Relaxed structures from a DFT study of an O vacancy holding one H in amorphous Ga-Zn oxide (Ga:Zn = 1:2)

They can include metastable forms and reference structures, such as a clean host or a free molecule. Learned potentials proposed many of the starting structures, and made any amorphous part.

A periodic cell (Ga24HO83Zn48, charge +1), relaxed in r2SCAN:
156
Lattice="12.448 0 0 0 12.448 0 0 0 12.448" pbc="T T T"
Ga 11.751 4.413 0.015
O 6.543 0.072 0.124
Zn 8.93 2.771 0.117
Ga 1.93 5.782 0.107
Zn 12.275 10.511 0.068
Zn 6.497 4.412 0.227
Ga 9.006 5.832 0.249
O 10.83 5.97 0.234
O 11.436 12.236 0.205
Ga 8.41 12.289 0.208
Zn 9.355 9.041 0.283
Zn 4.867 7.339 0.463
O 2.91 7.373 0.798
Zn 11.84 7.508 0.818
O 2.884 12.403 0.792
Ga 2.444 1.718 0.884
O 10.785 3.082 0.886
Zn 11.971 1.506 0.963
O 7.141 2.745 0.991
O 4.064 2.58 1.107
O 0.806 4.737 1.129
O 5.764 9.072 1.091
O 6.127 6.058 1.234
Zn 5.671 1.393 1.291
Zn 7.219 7.718 1.46
Zn 2.104 10.832 1.662
O 9.042 12.097 1.876
O 8.752 5.284 2.025
O 8.713 8.681 2.073
O 0.216 10.658 2.147
O 1.158 2.065 2.234
Zn 10.841 11.584 2.314
O 12.362 7.779 2.63
Zn 10.165 4.151 2.694
Zn 2.782 7.457 2.772
Ga 5.085 9.611 2.755
Ga 1.069 3.923 2.91
Zn 7.001 5.434 2.95
O 3.501 10.515 2.884
Zn 7.432 2.635 2.958
Zn 4.29 3.328 2.979
O 6.441 0.933 3.069
O 2.778 4.567 3.141
Zn 7.697 11.892 3.218
O 11.472 0.751 3.322
O 4.61 7.874 3.25
O 9.252 2.621 3.373
Ga 12.262 9.424 3.466
O 6.426 10.519 3.546
O 6.055 3.877 3.688
O 11.871 4.562 3.698
O 10.525 10.053 3.732
Ga 9.084 8.636 3.828
Ga 0.726 1.17 3.862
Zn 3.469 12.075 3.999
O 3.884 1.715 4.114
Zn 11.806 6.506 4.054
O 7.171 6.936 4.189
Ga 10.068 1.381 4.367
O 1.94 6.983 4.362
O 10.038 7.233 4.548
O 1.621 12.273 4.612
O 1.079 2.799 4.693
Zn 5.628 1.032 4.821
Ga 5.499 7.387 4.83
Zn 2.933 5.423 4.867
O 9.015 12.387 4.88
O 0.594 9.508 5.145
O 8.307 9.429 5.311
Zn 8.551 6.208 5.421
Zn 2.863 2.477 5.53
Zn 6.447 10.34 5.467
Zn 9.848 10.717 5.482
Zn 12.062 3.679 5.639
Zn 6.565 3.768 5.626
O 4.691 5.925 5.585
O 4.672 11.863 5.552
O 8.38 4.352 5.652
Ga 1.222 7.881 5.8
O 10.801 2.18 5.876
O 5.33 8.831 5.899
O 12.246 6.756 6.054
Zn 0.891 11.243 6.092
O 6.803 1.744 6.174
O 2.8 4.274 6.513
Zn 10.721 7.784 6.52
Zn 8.167 0.422 6.616
Zn 9.266 3.272 6.918
Zn 3.867 9.292 7
Ga 3.589 12.304 6.961
O 8.943 7.169 7.12
O 10.356 9.694 7.079
O 7.298 11.166 7.081
O 2.645 1.428 7.18
Ga 4.359 5.13 7.227
O 2.388 8.032 7.187
O 2.48 10.84 7.25
Zn 8.303 9.073 7.323
O 11.918 12.099 7.253
O 5.642 3.89 7.367
O 12.291 3.33 7.627
Ga 11.373 1.461 7.707
Zn 1.774 3.297 7.835
O 9.43 1.381 7.869
Zn 5.927 2.088 7.932
O 4.896 0.385 8.268
Ga 11.257 10.697 8.344
Ga 6.049 11.337 8.426
O 9.636 4.339 8.459
O 4.944 9.921 8.503
Ga 9.135 6.123 8.627
O 3.897 6.128 8.675
Ga 2.291 7.066 8.757
H 1.021 6.226 9.01
Zn 11.444 4.718 9.07
Zn 1.795 10.341 9.117
Zn 3.121 1.107 9.258
O 10.805 6.643 9.327
O 7.969 9.046 9.287
O 12.437 9.613 9.252
O 7.487 5.991 9.383
Zn 8.582 1.182 9.558
O 11.866 1.384 9.581
O 6.975 2.252 9.597
O 2.278 2.84 9.628
O 10.089 11.358 9.651
O 7.198 11.946 9.769
Zn 7.29 4.164 9.952
O 2.638 8.497 10.007
O 2.251 11.971 10.006
Ga 8.464 10.586 10.074
Zn 4.587 9.106 10.162
Zn 11.603 8.076 10.27
Ga 0.666 2.479 10.431
Zn 4.633 5.792 10.432
Zn 7.251 7.566 10.44
O 12.214 4.076 10.732
Zn 6.077 0.947 10.798
Zn 10.953 0.261 10.853
O 4.178 1.234 11.034
O 5.567 4.205 10.992
O 5.334 7.54 11.01
Zn 3.91 3.205 11.347
O 4.585 10.641 11.351
O 9.142 1.085 11.474
O 3.128 5 11.529
Ga 3.3 11.918 11.498
O 8.414 4.425 11.671
O 0.77 7.104 11.79
Ga 2.054 8.431 11.779
O 8.281 10.522 11.937
O 1.056 1.937 12.127
O 8.288 7.448 12.135
O 11.165 8.967 12.055
O 1.726 10.11 12.286
Zn 6.142 10.587 12.428

A periodic cell (Ga24HO83Zn48, charge +1), relaxed in HSE06:
156
Lattice="12.448 0 0 0 12.448 0 0 0 12.448" pbc="T T T"
Ga 11.757 4.414 0.021
O 6.546 0.071 0.115
Zn 8.932 2.774 0.112
Ga 1.939 5.774 0.113
Zn 12.273 10.504 0.081
Zn 6.51 4.421 0.23
O 11.442 12.235 0.203
Ga 8.407 12.284 0.2
Ga 9.01 5.831 0.259
O 10.831 5.959 0.255
Zn 9.344 9.037 0.274
Zn 4.878 7.347 0.457
O 2.918 7.364 0.797
Zn 11.845 7.502 0.818
O 2.879 12.403 0.774
Zn 11.977 1.51 0.944
Ga 2.438 1.71 0.889
O 10.789 3.083 0.878
O 7.142 2.745 0.986
O 4.056 2.569 1.105
O 0.814 4.729 1.127
O 5.77 9.077 1.099
O 6.129 6.065 1.238
Zn 5.68 1.391 1.287
Zn 7.223 7.723 1.466
Zn 2.113 10.828 1.642
O 9.038 12.077 1.861
O 8.743 5.276 2.024
O 8.73 8.666 2.075
O 1.152 2.056 2.233
O 0.222 10.663 2.151
Zn 10.843 11.594 2.319
O 12.354 7.79 2.635
Zn 10.162 4.145 2.692
Zn 2.801 7.464 2.774
Ga 5.091 9.617 2.759
Ga 1.064 3.914 2.908
O 3.51 10.52 2.868
Zn 7.432 2.631 2.951
Zn 4.283 3.318 2.985
Zn 6.989 5.431 2.954
O 6.439 0.933 3.066
O 2.767 4.55 3.154
Zn 7.698 11.9 3.211
O 11.466 0.744 3.342
O 4.616 7.889 3.26
O 9.252 2.616 3.375
Ga 12.27 9.431 3.464
O 6.428 10.526 3.547
O 6.054 3.867 3.687
O 11.876 4.562 3.692
O 10.535 10.052 3.732
Ga 9.113 8.639 3.821
Ga 0.719 1.163 3.856
Zn 3.461 12.06 4.012
O 3.88 1.711 4.118
Zn 11.813 6.508 4.056
O 7.151 6.916 4.203
Ga 10.065 1.384 4.373
O 1.943 6.996 4.357
O 10.039 7.229 4.546
O 1.618 12.28 4.615
O 1.069 2.786 4.684
Zn 5.62 1.027 4.817
Ga 5.49 7.382 4.838
Zn 2.912 5.424 4.869
O 9.015 12.392 4.881
O 0.6 9.516 5.139
O 8.319 9.415 5.301
Zn 8.541 6.219 5.427
Zn 2.847 2.464 5.529
Zn 6.463 10.315 5.463
Zn 9.84 10.717 5.473
Zn 12.062 3.657 5.635
Zn 6.573 3.766 5.628
O 4.663 5.936 5.59
O 4.665 11.864 5.557
O 8.379 4.362 5.667
Ga 1.23 7.894 5.792
O 10.785 2.184 5.879
O 5.333 8.823 5.902
O 12.255 6.779 6.047
Zn 0.9 11.251 6.096
O 6.796 1.741 6.171
O 2.785 4.267 6.508
Zn 10.72 7.794 6.503
Zn 8.164 0.428 6.612
Zn 9.277 3.283 6.922
Zn 3.875 9.294 7.006
Ga 3.595 12.304 6.968
O 8.957 7.171 7.124
O 10.356 9.707 7.076
O 7.303 11.164 7.074
O 2.654 1.423 7.184
Ga 4.34 5.124 7.217
O 2.387 8.04 7.184
Zn 8.318 9.07 7.328
O 2.484 10.848 7.258
O 11.921 12.108 7.261
O 5.619 3.888 7.351
O 12.287 3.306 7.626
Ga 11.371 1.466 7.718
Zn 1.768 3.288 7.835
O 9.434 1.379 7.872
Zn 5.928 2.095 7.926
O 4.901 0.382 8.267
Ga 11.251 10.709 8.338
Ga 6.054 11.338 8.411
O 9.649 4.349 8.459
O 4.953 9.925 8.504
Ga 9.144 6.126 8.626
O 3.874 6.112 8.668
Ga 2.288 7.076 8.75
H 1.006 6.251 9.011
Zn 11.441 4.727 9.091
Zn 1.787 10.353 9.123
O 12.427 9.629 9.246
Zn 3.113 1.113 9.259
O 10.798 6.65 9.341
O 7.971 9.052 9.29
O 7.501 5.994 9.378
Zn 8.579 1.188 9.556
O 11.864 1.385 9.591
O 6.976 2.259 9.59
O 2.263 2.835 9.626
O 10.086 11.353 9.65
O 7.199 11.946 9.754
Zn 7.291 4.174 9.963
O 2.634 8.491 10.013
O 2.261 11.973 10.014
Ga 8.461 10.592 10.067
Zn 4.576 9.113 10.16
Zn 11.595 8.096 10.262
Ga 0.662 2.479 10.435
Zn 4.62 5.794 10.424
Zn 7.252 7.561 10.438
O 12.21 4.071 10.741
Zn 6.083 0.942 10.782
Zn 10.947 0.254 10.854
O 4.189 1.239 11.027
O 5.573 4.22 10.998
O 5.331 7.542 11.002
Zn 3.932 3.21 11.374
O 4.583 10.641 11.356
O 9.138 1.08 11.474
O 3.131 4.997 11.535
Ga 3.324 11.938 11.489
O 8.418 4.431 11.678
O 0.781 7.087 11.805
Ga 2.053 8.414 11.782
O 8.278 10.523 11.925
O 1.064 1.947 12.128
O 8.287 7.439 12.139
O 11.162 8.961 12.061
O 1.714 10.08 12.295
Zn 6.143 10.585 12.423

A periodic cell (Ga24HO83Zn48, net moment 1 μB), relaxed in r2SCAN:
156
Lattice="12.448 0 0 0 12.448 0 0 0 12.448" pbc="T T T"
Zn 8.878 2.736 0.067
Zn 6.108 10.473 0.061
Zn 12.228 10.502 0.096
O 6.471 12.446 0.134
Zn 6.459 4.407 0.228
O 10.822 5.995 0.22
Ga 8.334 12.226 0.238
Ga 8.977 5.834 0.255
Zn 9.332 8.987 0.251
O 11.363 12.224 0.283
Zn 4.835 7.299 0.473
O 2.869 7.334 0.632
O 2.935 12.445 0.735
Ga 2.418 1.737 0.844
O 10.74 3.064 0.793
Zn 11.931 7.494 0.767
O 7.09 2.706 0.945
O 0.871 4.722 0.905
Zn 11.938 1.515 0.967
O 4.018 2.631 1.078
Zn 5.584 1.369 1.247
O 5.693 8.98 1.215
O 6.075 6.021 1.254
Zn 2.116 10.879 1.56
Zn 7.181 7.683 1.73
O 8.975 12.049 1.904
O 8.69 5.258 1.997
O 8.734 8.728 2.056
O 0.26 10.835 2.135
O 1.167 2.103 2.227
Zn 10.823 11.665 2.32
O 0.429 8 2.38
Zn 10.104 4.098 2.604
Ga 1.043 3.989 2.721
Zn 2.281 7.461 2.823
Ga 4.903 9.57 2.816
Zn 7.375 2.54 2.907
O 3.44 10.635 2.859
O 6.368 0.859 3.022
Zn 4.206 3.407 2.968
Zn 6.976 5.306 2.966
O 2.693 4.688 3.128
Zn 7.608 11.803 3.218
O 11.426 0.851 3.328
O 11.845 4.561 3.265
O 4.113 7.897 3.296
O 9.172 2.629 3.405
Ga 12.447 9.516 3.39
O 6.341 10.417 3.548
O 6.004 3.79 3.669
Ga 9.35 8.731 3.735
O 10.691 10.096 3.704
Ga 0.673 1.271 3.871
O 6.934 7.005 3.961
Zn 3.407 12.169 3.979
O 3.853 1.777 4.096
Zn 11.748 6.165 4.329
O 10.153 7.207 4.325
Ga 10.03 1.433 4.426
O 1.275 6.751 4.62
O 1.578 12.388 4.645
O 1.043 2.875 4.724
Ga 5.258 7.331 4.694
Zn 5.603 1.031 4.795
Zn 2.641 5.42 4.94
O 9.043 12.358 4.852
O 0.733 9.586 5.083
Zn 8.499 6.527 5.213
O 8.434 9.351 5.225
O 8.259 4.649 5.388
Zn 6.574 10.132 5.434
Zn 2.824 2.466 5.533
O 4.467 5.896 5.484
Zn 9.92 10.726 5.5
O 4.628 11.893 5.499
Zn 6.637 3.711 5.601
O 5.261 8.768 5.795
O 10.724 2.27 5.941
Zn 12.228 3.674 5.892
Ga 0.931 7.989 5.987
O 6.835 1.719 6.12
Zn 0.908 11.315 6.108
O 11.335 5.34 6.165
Zn 9.652 3.971 6.448
Zn 8.205 0.397 6.601
O 2.729 4.245 6.576
Zn 3.844 9.295 6.926
O 9.034 7.138 7.041
Zn 11.048 7.146 6.993
O 7.318 11.091 6.998
Ga 3.623 12.292 6.951
O 2.362 8 7.124
O 10.373 9.787 7.11
O 2.7 1.426 7.204
Ga 4.341 5.101 7.151
O 2.505 10.832 7.231
O 5.626 3.862 7.287
Zn 8.534 9.05 7.323
O 12.018 12.1 7.335
Ga 11.313 1.398 7.787
O 12.344 3.095 7.843
O 9.5 0.962 7.942
Zn 5.982 2.067 7.886
Zn 1.836 3.208 7.923
O 4.955 0.348 8.233
Ga 6.092 11.276 8.347
O 9.553 4.298 8.364
O 4.953 9.884 8.444
Ga 11.277 10.707 8.395
Ga 9.06 6.082 8.562
O 3.99 6.166 8.587
Ga 2.36 7.051 8.717
H 1.112 6.168 8.944
Zn 11.381 4.582 8.978
O 10.865 6.671 9.062
Zn 1.822 10.316 9.093
Zn 3.173 1.064 9.246
O 0.038 9.557 9.206
O 8.015 8.98 9.272
O 7.468 5.972 9.387
Zn 8.581 1.124 9.539
O 6.991 2.212 9.572
O 11.793 1.296 9.691
O 2.282 2.753 9.722
O 7.201 11.867 9.732
O 10.157 11.181 9.819
O 2.676 8.495 9.946
Zn 7.312 4.117 9.952
O 2.314 11.932 9.978
Zn 4.626 9.084 10.114
Ga 8.465 10.52 10.093
Zn 11.711 8.02 10.248
Ga 0.601 2.431 10.424
Zn 4.707 5.799 10.36
Zn 7.263 7.555 10.468
O 12.161 4.063 10.671
Zn 6.122 0.869 10.772
Zn 10.871 0.2 10.931
O 4.239 1.205 11.001
O 5.58 4.185 10.963
O 5.351 7.536 11.007
Zn 3.894 3.197 11.243
O 3.117 5.007 11.294
O 4.564 10.543 11.402
O 9.048 1.02 11.491
Ga 3.364 11.909 11.466
O 8.424 4.419 11.65
O 0.735 7.142 11.594
Ga 2.073 8.453 11.719
O 8.202 10.461 11.954
O 0.999 1.907 12.13
O 11.154 8.94 12.054
O 8.233 7.428 12.176
O 1.675 10.117 12.234
Ga 1.937 5.802 12.323
Ga 11.714 4.417 12.408

A periodic cell (Ga24HO83Zn48, net moment 1 μB), relaxed in HSE06:
156
Lattice="12.448 0 0 0 12.448 0 0 0 12.448" pbc="T T T"
O 6.473 0 0.125
Zn 8.88 2.74 0.062
Zn 6.105 10.475 0.056
Zn 12.229 10.497 0.106
Zn 6.467 4.411 0.226
O 10.822 5.987 0.236
Zn 9.318 8.984 0.241
Ga 8.328 12.223 0.226
Ga 8.98 5.834 0.259
O 11.372 12.226 0.284
Zn 4.845 7.311 0.465
O 2.874 7.329 0.619
O 2.926 12.443 0.724
O 10.745 3.065 0.786
Zn 11.931 7.494 0.766
Ga 2.421 1.731 0.853
O 7.096 2.71 0.946
O 0.879 4.727 0.9
Zn 11.946 1.519 0.958
O 4.016 2.62 1.081
Zn 5.599 1.372 1.246
O 6.079 6.028 1.25
O 5.691 8.989 1.223
Zn 2.118 10.879 1.553
Zn 7.177 7.69 1.744
O 8.969 12.035 1.886
O 8.681 5.247 1.989
O 8.743 8.713 2.053
O 0.262 10.841 2.14
O 1.167 2.101 2.228
Zn 10.82 11.674 2.319
O 0.439 8.019 2.374
Zn 10.103 4.096 2.6
Ga 1.044 3.986 2.713
Zn 2.284 7.473 2.818
Ga 4.905 9.579 2.823
O 3.448 10.645 2.848
Zn 7.381 2.542 2.905
O 6.371 0.865 3.024
Zn 4.205 3.395 2.972
Zn 6.965 5.311 2.962
O 2.688 4.672 3.134
O 11.852 4.564 3.246
Zn 7.607 11.813 3.21
O 11.424 0.851 3.335
O 4.112 7.913 3.304
O 9.175 2.633 3.416
Ga -0.001 9.524 3.387
O 6.344 10.42 3.55
O 6.007 3.79 3.666
Ga 9.364 8.718 3.725
O 10.692 10.088 3.695
Ga 0.668 1.273 3.867
O 6.923 7 3.965
Zn 3.396 12.162 3.994
O 3.85 1.777 4.106
Zn 11.749 6.151 4.333
O 10.153 7.19 4.301
Ga 10.032 1.436 4.428
O 1.278 6.759 4.618
O 1.57 12.4 4.65
O 1.035 2.868 4.721
Ga 5.251 7.33 4.694
Zn 5.598 1.03 4.795
O 9.045 12.366 4.848
Zn 2.633 5.411 4.937
O 0.724 9.593 5.082
Zn 8.509 6.526 5.215
O 8.448 9.324 5.218
O 8.254 4.656 5.414
Zn 6.597 10.101 5.428
Zn 2.807 2.452 5.537
O 4.449 5.908 5.489
Zn 9.905 10.72 5.482
O 4.615 11.903 5.505
Zn 6.635 3.715 5.603
O 5.265 8.763 5.791
O 10.718 2.263 5.946
Zn 12.225 3.644 5.905
Ga 0.963 8.004 5.969
O 6.832 1.722 6.12
Zn 0.915 11.325 6.117
O 11.347 5.319 6.153
Zn 9.653 3.965 6.45
Zn 8.208 0.403 6.596
O 2.716 4.241 6.575
Zn 3.86 9.3 6.931
O 9.056 7.126 7.049
Zn 11.07 7.079 7.031
O 7.314 11.101 6.981
Ga 3.627 12.294 6.96
Ga 4.324 5.1 7.142
O 2.366 8.014 7.126
O 10.358 9.835 7.113
O 2.702 1.423 7.214
O 2.51 10.84 7.238
O 5.601 3.861 7.275
Zn 8.568 9.032 7.332
O 12.034 12.108 7.359
Ga 11.315 1.391 7.804
O 9.505 0.965 7.946
Zn 5.98 2.074 7.88
O 12.342 3.08 7.853
Zn 1.835 3.203 7.929
O 4.956 0.346 8.234
Ga 6.098 11.28 8.328
O 9.556 4.296 8.368
O 4.968 9.888 8.442
Ga 11.271 10.72 8.399
Ga 9.061 6.072 8.564
O 3.971 6.156 8.581
Ga 2.36 7.064 8.713
H 1.095 6.198 8.941
Zn 11.37 4.557 8.999
O 10.861 6.66 9.077
Zn 1.809 10.324 9.095
O 0.025 9.564 9.204
Zn 3.16 1.061 9.252
O 8.023 8.985 9.274
O 7.472 5.97 9.382
Zn 8.573 1.128 9.535
O 6.987 2.214 9.565
O 11.792 1.304 9.707
O 2.276 2.751 9.727
O 7.202 11.865 9.717
O 10.154 11.185 9.823
O 2.673 8.496 9.95
Zn 7.305 4.121 9.96
O 2.314 11.93 9.988
Zn 4.617 9.095 10.112
Ga 8.464 10.526 10.085
Zn 11.712 8.024 10.249
Ga 0.602 2.432 10.436
Zn 4.699 5.807 10.353
Zn 7.265 7.551 10.462
O 12.161 4.057 10.684
Zn 6.118 0.861 10.755
Zn 10.864 0.199 10.937
O 4.239 1.205 10.997
O 5.578 4.197 10.965
O 5.352 7.542 10.997
Zn 3.896 3.205 11.236
O 3.116 5.012 11.29
O 4.564 10.551 11.4
O 9.044 1.018 11.49
Ga 3.373 11.918 11.463
O 0.739 7.139 11.596
O 8.425 4.423 11.651
Ga 2.072 8.447 11.719
O 8.196 10.464 11.941
O 1.011 1.919 12.137
O 11.15 8.938 12.064
O 8.239 7.418 12.167
O 1.669 10.1 12.241
Ga 1.94 5.803 12.317
Ga 11.719 4.42 12.418

A periodic cell (Ga24HO83Zn48, charge -1), relaxed in r2SCAN:
156
Lattice="12.448 0 0 0 12.448 0 0 0 12.448" pbc="T T T"
Zn 6.105 10.469 0.049
O 6.462 0 0.124
Zn 8.886 2.749 0.073
Zn 12.225 10.503 0.098
Zn 6.473 4.417 0.213
Ga 8.987 5.836 0.243
O 10.832 5.997 0.246
Zn 9.326 8.993 0.247
Ga 8.323 12.226 0.229
O 11.362 12.229 0.297
Zn 4.84 7.308 0.459
O 2.891 7.358 0.586
O 2.943 12.446 0.735
O 10.745 3.07 0.8
Zn 11.942 7.506 0.78
Ga 2.419 1.737 0.851
O 7.091 2.711 0.937
O 0.894 4.728 0.907
Zn 11.935 1.518 0.995
O 4.02 2.631 1.075
Zn 5.587 1.374 1.24
O 6.077 6.027 1.24
O 5.688 8.989 1.215
Zn 2.114 10.877 1.557
Zn 7.173 7.688 1.751
O 8.969 12.058 1.893
O 8.668 5.228 1.968
O 8.693 8.79 2.046
O 0.263 10.859 2.144
O 1.173 2.107 2.234
Zn 10.816 11.654 2.311
O 0.454 8.051 2.361
Zn 10.113 4.139 2.622
Ga 1.051 4 2.732
Ga 4.903 9.573 2.821
Zn 7.383 2.543 2.9
O 3.444 10.643 2.851
O 6.37 0.864 3.014
Zn 4.203 3.401 2.974
Zn 6.97 5.305 2.961
Zn 2.249 7.509 2.959
O 2.702 4.663 3.163
Zn 7.604 11.802 3.212
O 11.42 0.859 3.301
O 11.857 4.574 3.267
O 4.115 7.904 3.301
O 9.175 2.659 3.413
Ga 0.026 9.539 3.413
O 6.34 10.419 3.559
O 6.003 3.785 3.656
Ga 9.365 8.702 3.707
O 10.694 10.084 3.7
Ga 0.667 1.264 3.871
O 6.935 7.005 3.941
Zn 3.391 12.167 3.985
O 3.853 1.773 4.1
O 10.106 7.108 4.144
Ga 10.023 1.432 4.407
Zn 11.751 6.162 4.404
O 1.266 6.77 4.62
O 1.041 2.857 4.734
Ga 5.264 7.321 4.69
O 1.568 12.386 4.651
Zn 5.603 1.014 4.791
O 9.012 12.367 4.812
Zn 2.616 5.455 4.963
O 0.79 9.581 5.076
Zn 8.553 6.507 5.206
O 8.461 9.299 5.221
O 8.214 4.653 5.42
Zn 6.609 10.09 5.436
Zn 2.827 2.479 5.534
O 4.476 5.878 5.475
Zn 9.889 10.738 5.468
O 4.608 11.899 5.5
Zn 6.601 3.709 5.596
O 5.276 8.754 5.795
O 10.719 2.214 5.942
Zn 12.209 3.63 5.883
O 6.833 1.719 6.113
O 11.238 5.225 6.141
Ga 0.768 7.977 6.093
Zn 0.907 11.276 6.105
Zn 9.632 3.956 6.444
Zn 8.214 0.401 6.593
O 2.718 4.253 6.582
Zn 3.831 9.276 6.905
O 9.148 7.116 7.028
O 7.297 11.122 6.958
Ga 3.612 12.296 6.955
Zn 11.217 7.079 7.056
O 2.368 7.996 7.086
O 10.278 9.978 7.148
O 2.71 1.444 7.21
Ga 4.334 5.105 7.15
O 2.509 10.835 7.243
O 5.6 3.846 7.289
Zn 8.608 8.995 7.327
O 12.09 12.118 7.384
Ga 11.321 1.385 7.786
O 9.508 0.937 7.945
Zn 5.978 2.056 7.88
O 12.336 3.079 7.853
Zn 1.825 3.218 7.928
O 4.95 0.345 8.237
Ga 6.091 11.272 8.318
O 9.518 4.253 8.385
O 4.963 9.874 8.421
Ga 11.281 10.753 8.428
Ga 9.088 6.064 8.546
O 4.002 6.177 8.583
Ga 2.367 7.077 8.677
Zn 11.347 4.526 9.003
H 1.155 6.173 8.995
O 10.871 6.605 9.121
Zn 1.812 10.322 9.087
Zn 3.168 1.073 9.245
O 0.018 9.584 9.249
O 8.036 8.972 9.262
O 7.48 5.978 9.353
Zn 8.584 1.123 9.535
O 6.993 2.207 9.562
O 11.777 1.308 9.709
O 2.276 2.759 9.727
O 7.197 11.858 9.713
Zn 7.332 4.12 9.923
O 2.675 8.519 9.929
O 10.158 11.198 9.865
O 2.305 11.944 9.978
Zn 4.629 9.085 10.094
Ga 8.468 10.52 10.079
Zn 11.722 8.002 10.245
Ga 0.602 2.425 10.437
Zn 4.705 5.803 10.355
Zn 7.276 7.546 10.452
O 12.163 4.054 10.69
Zn 6.119 0.859 10.752
O 5.597 4.19 10.946
Zn 10.865 0.22 10.958
O 4.24 1.21 10.997
O 5.366 7.542 10.99
Zn 3.91 3.2 11.25
O 3.136 5.002 11.314
O 4.563 10.547 11.386
O 9.036 1.032 11.494
Ga 3.358 11.909 11.462
O 8.436 4.422 11.631
O 0.735 7.152 11.596
Ga 2.077 8.467 11.703
O 8.186 10.463 11.942
O 0.996 1.895 12.14
O 11.149 8.942 12.067
O 8.242 7.426 12.165
O 1.673 10.132 12.226
Ga 1.955 5.823 12.329
Ga 11.729 4.423 12.427

A periodic cell (Ga24HO83Zn48, charge -1), relaxed in HSE06:
156
Lattice="12.448 0 0 0 12.448 0 0 0 12.448" pbc="T T T"
Zn 6.105 10.469 0.045
O 6.466 0.001 0.117
Zn 8.889 2.752 0.069
Zn 12.227 10.496 0.108
Zn 6.484 4.421 0.212
Zn 9.311 8.986 0.239
Ga 8.32 12.223 0.219
Ga 8.99 5.838 0.25
O 10.834 5.99 0.26
O 11.372 12.231 0.296
Zn 4.857 7.319 0.448
O 2.905 7.351 0.555
O 2.929 12.444 0.723
O 10.752 3.073 0.791
Zn 11.947 7.503 0.78
Ga 2.421 1.732 0.855
O 7.097 2.713 0.94
O 0.902 4.736 0.9
Zn 11.944 1.523 0.982
O 4.017 2.619 1.078
Zn 5.601 1.376 1.24
O 6.083 6.034 1.24
O 5.69 8.996 1.224
Zn 2.114 10.874 1.549
Zn 7.165 7.695 1.786
O 8.964 12.041 1.878
O 8.666 5.224 1.966
O 8.709 8.764 2.046
O 0.263 10.86 2.146
O 1.173 2.107 2.233
Zn 10.816 11.663 2.311
O 0.463 8.067 2.361
Zn 10.115 4.132 2.616
Ga 1.052 4.001 2.719
Ga 4.904 9.583 2.826
O 3.453 10.655 2.838
Zn 7.389 2.543 2.899
O 6.373 0.867 3.017
Zn 4.204 3.39 2.978
Zn 6.964 5.306 2.958
Zn 2.243 7.527 2.991
O 2.697 4.646 3.169
Zn 7.605 11.809 3.208
O 11.42 0.856 3.312
O 11.865 4.577 3.251
O 4.111 7.923 3.312
O 9.181 2.654 3.416
Ga 0.023 9.546 3.412
O 6.343 10.419 3.559
O 6.008 3.782 3.655
Ga 9.379 8.694 3.704
O 10.694 10.079 3.696
Ga 0.663 1.268 3.866
O 6.921 7.002 3.94
Zn 3.383 12.161 3.997
O 3.852 1.773 4.109
O 10.112 7.106 4.151
Ga 10.027 1.433 4.41
Zn 11.753 6.147 4.41
O 1.27 6.773 4.627
O 1.032 2.85 4.734
Ga 5.255 7.321 4.692
O 1.562 12.397 4.651
Zn 5.599 1.016 4.792
O 9.018 12.372 4.814
Zn 2.609 5.441 4.963
O 0.782 9.586 5.074
Zn 8.559 6.507 5.211
O 8.469 9.281 5.215
O 8.215 4.657 5.433
Zn 6.622 10.069 5.431
Zn 2.809 2.465 5.536
O 4.464 5.886 5.476
Zn 9.877 10.729 5.458
O 4.601 11.906 5.504
Zn 6.604 3.714 5.599
O 5.281 8.747 5.797
O 10.711 2.209 5.946
Zn 12.202 3.607 5.896
O 6.829 1.724 6.113
O 11.248 5.215 6.142
Ga 0.773 7.986 6.092
Zn 0.916 11.284 6.107
Zn 9.636 3.957 6.448
Zn 8.215 0.407 6.589
O 2.711 4.247 6.583
Zn 3.84 9.279 6.909
O 7.29 11.133 6.944
O 9.152 7.106 7.037
Ga 3.618 12.297 6.961
Ga 4.321 5.105 7.142
Zn 11.223 7.062 7.068
O 2.368 8.012 7.088
O 10.267 9.995 7.149
O 2.713 1.437 7.216
O 2.512 10.846 7.248
O 5.583 3.85 7.28
Zn 8.626 8.979 7.337
O 12.086 12.117 7.391
Ga 11.32 1.378 7.8
O 9.51 0.943 7.95
Zn 5.977 2.065 7.875
O 12.336 3.064 7.859
Zn 1.826 3.205 7.93
O 4.95 0.346 8.237
Ga 6.094 11.278 8.305
O 9.525 4.252 8.389
O 4.971 9.883 8.42
Ga 11.273 10.756 8.426
Ga 9.094 6.054 8.547
O 3.984 6.169 8.574
Ga 2.366 7.09 8.67
Zn 11.349 4.523 9.009
H 1.142 6.195 8.99
O 10.864 6.601 9.13
Zn 1.802 10.327 9.087
O 0.007 9.589 9.244
Zn 3.157 1.065 9.251
O 7.489 5.975 9.347
O 8.036 8.981 9.264
Zn 8.576 1.129 9.534
O 6.988 2.211 9.559
O 11.782 1.308 9.719
O 2.27 2.751 9.728
O 7.198 11.859 9.701
Zn 7.325 4.126 9.934
O 2.673 8.522 9.928
O 10.152 11.2 9.86
O 2.308 11.938 9.988
Zn 4.621 9.096 10.091
Ga 8.465 10.527 10.072
Zn 11.722 8.005 10.248
Zn 4.693 5.809 10.348
Ga 0.601 2.427 10.443
Zn 7.281 7.541 10.444
Zn 6.115 0.852 10.74
O 12.16 4.049 10.696
Zn 10.86 0.215 10.958
O 4.24 1.207 10.995
O 5.593 4.202 10.951
O 5.368 7.547 10.976
Zn 3.913 3.204 11.243
O 3.126 5 11.298
O 4.564 10.553 11.387
O 9.035 1.028 11.494
Ga 3.366 11.915 11.461
O 8.434 4.427 11.639
O 0.739 7.15 11.596
Ga 2.079 8.461 11.699
O 8.182 10.466 11.931
O 1.007 1.912 12.145
O 11.146 8.939 12.079
O 8.252 7.417 12.152
O 1.668 10.114 12.231
Ga 1.961 5.825 12.318
Ga 11.736 4.427 12.429
